Relaxed surfaces of PdZn10O12 (C2/m)

Miller indices refer to the conventional cell with roughly a = 8.6 Å, b = 8.6 Å, c = 6.8 Å, beta = 108.4°. A slab's termination, or an adsorbate's site, needn't be the most stable one. Unless it was free, the lattice is the bulk crystal's, which may come from another functional.

A (001) slab (24 O, 2 Pd and 20 Zn atoms), relaxed in r2SCAN:
46
Lattice="6.0691 0 0 -0.0164 6.0691 0 0 0 25.176" pbc="T T F"
O 3.151 2.468 6.833
Zn 4.35 1.051 7.167
O 0.101 0.321 7.334
Zn 1.428 1.844 7.312
O 0.081 3.33 7.293
Zn 1.34 4.771 7.263
O 3.088 5.552 7.263
Zn 4.233 3.954 7.436
Pd 6.056 0.055 9.385
O 4.61 1.423 9.362
O 1.398 1.466 9.427
Zn 6.051 3.083 9.401
O 1.4 4.721 9.449
O 4.656 4.657 9.388
Zn 3.017 6.01 9.378
Zn 1.595 1.616 11.443
O 5.986 6.041 11.396
O 3.055 0.009 11.494
Zn 4.477 1.59 11.479
O 6.021 3.066 11.497
Zn 1.554 4.533 11.515
Zn 4.476 4.522 11.475
O 3.051 3.095 11.672
O 1.464 1.504 13.453
Zn 2.973 0.081 13.647
O 4.55 1.508 13.631
Zn 0.022 2.997 13.61
O 1.484 4.603 13.628
Zn 0.041 0.075 13.65
Zn 2.939 2.964 13.683
O 4.579 4.63 13.729
Zn 4.619 1.53 15.747
O 3.089 3.161 15.698
O 5.903 3.151 15.676
Zn 1.467 4.573 15.724
Pd 4.495 4.576 15.74
O 5.959 5.964 15.737
O 3.124 6.018 15.763
Zn 0.608 0.319 17.69
Zn 2.71 3.13 17.814
O 1.221 4.473 17.833
O 4.23 4.462 17.791
O 5.077 1.46 17.863
Zn 5.853 3.21 17.863
Zn 3.511 0.21 17.958
O 2.091 1.405 18.292

A (010) slab (36 O, 3 Pd and 30 Zn atoms), relaxed in r2SCAN with the first 23 atoms held:
69
Lattice="6.6921 0 0 2.7326 8.1242 0 0 0 25.1738" pbc="T T F"
O 4.55 0.773 11.437
Zn 2.599 1.268 11.437
O 0.779 2.153 11.437
Zn 5.382 2.63 11.437
O 3.305 3.477 11.437
Pd 1.366 4.062 11.437
O 6.12 4.647 11.437
Zn 4.043 5.494 11.437
O 8.646 5.971 11.437
Zn 6.826 6.856 11.437
O 4.874 7.351 11.437
O 1.366 4.062 13.436
Zn 4.7 0.679 13.513
O 5.388 2.704 13.545
O 4.037 5.42 13.545
Zn 4.724 7.445 13.513
O 2.671 1.358 13.627
Zn 0.683 2.031 13.586
Zn 2.049 6.093 13.586
O 6.754 6.766 13.627
O 0 0 13.736
Zn 3.358 3.383 13.659
Zn 6.067 4.741 13.659
Pd 0 0 7.137
O 7.21 1.924 7.142
Zn 5.571 2.926 7.144
Zn 3.853 5.199 7.144
O 2.213 6.2 7.141
O 4.71 0.381 7.161
Zn 2.712 1.465 7.167
O 3.631 3.172 7.152
O 5.792 4.953 7.152
Zn 6.71 6.66 7.167
O 4.715 7.744 7.161
O 6.692 0.001 9.063
Zn 3.388 3.358 9.244
Zn 6.036 4.766 9.244
Zn 4.668 0.683 9.327
O 2.656 1.376 9.305
Zn 7.387 2.075 9.261
Zn 2.037 6.05 9.261
O 6.768 6.748 9.305
Zn 4.756 7.442 9.326
O 5.403 2.695 9.353
O 1.366 4.062 9.427
O 4.021 5.43 9.353
O 4.772 0.59 15.685
Zn 2.631 1.487 15.715
O 7.294 1.875 15.688
Zn 5.466 2.769 15.736
O 3.515 3.304 15.71
O 5.962 4.831 15.722
Zn 3.99 5.3 15.735
O 2.14 6.194 15.746
Zn 6.743 6.695 15.734
O 4.688 7.53 15.706
Pd 2.749 8.084 15.74
Zn 2.906 3.696 17.714
Zn 4.4 0.948 17.834
Zn 6.049 4.436 17.848
Zn 4.72 7.084 17.843
O 2.902 7.884 17.807
Zn 0.68 1.799 17.913
O 2.57 1.753 17.852
O 5.602 2.451 17.921
O 4.226 5.171 17.911
O 6.637 7.202 17.884
Zn 8.421 6.283 17.96
O 7.911 4.499 18.285

A (20-1) slab (36 O, 3 Pd and 30 Zn atoms), relaxed in r2SCAN:
69
Lattice="7.9581 0 0 -3.3171 7.2339 0 0 0 26.4553" pbc="T T F"
O 7.275 0.459 7.192
Zn 2.725 6.274 7.294
O 0.94 6.517 7.616
Zn 5.973 1.736 7.766
O -1.295 3.562 7.927
Zn -0.25 5.115 7.907
O 4.211 2.268 8.384
Zn 2.893 0.85 8.483
O -1.593 6.477 8.511
Zn 4.918 4.145 8.604
O 3.611 5.512 8.92
Pd 0.015 0.038 9.069
O 1.058 1.705 9.256
O 6.272 0.895 9.817
Zn -0.367 3.006 9.767
O 0.514 4.807 9.91
Zn 1.719 6.421 9.866
Zn 4.584 2.123 10.485
O 3.471 0.397 10.586
O 5.663 3.916 10.561
Zn -1.072 5.821 10.634
O -2.774 6.835 10.958
Zn 1.742 1.444 11.177
O 2.912 3.231 11.34
Zn 4.087 5.056 11.253
Zn 1.226 4.313 11.8
O 2.44 6.13 11.844
Zn 6.913 0.656 11.893
O 0.001 2.456 11.867
Zn -1.593 3.651 12.543
O 5.085 1.824 12.573
O -0.362 5.32 12.563
Zn 0.626 7.142 12.584
O 2.394 1.181 13.228
Pd 3.473 2.862 13.228
O 4.553 4.546 13.228
O 7.305 0.401 13.892
Zn 0.591 2.058 13.871
O 1.857 3.895 13.882
Zn 2.984 5.82 13.912
O -1.085 3.286 14.611
Zn 0.033 5.07 14.562
O 1.233 6.771 14.588
Zn 5.728 1.425 14.655
O 4.041 2.506 15.115
Zn 5.21 4.335 15.202
Zn 2.905 0.698 15.279
O -1.587 6.074 15.498
Zn -3.219 7.198 15.821
O 1.232 1.833 15.869
O 3.517 5.293 15.895
Zn 2.337 3.564 15.971
O 6.474 0.984 16.546
Zn -0.519 2.752 16.589
O 0.517 4.587 16.638
Zn 1.886 6.666 16.689
O 3.427 0.186 17.2
Pd -0.971 5.776 17.386
O 5.823 4.093 17.535
Zn 4.036 4.711 17.851
O -2.406 6.998 17.944
Zn 1.885 1.496 17.972
O 2.624 3.286 18.071
Zn 7.071 0.417 18.548
O 2.778 6.054 18.528
Zn 1.407 4.666 18.689
O -0.108 2.084 18.84
Zn -1.073 3.605 19.161
O -0.297 5.317 19.264
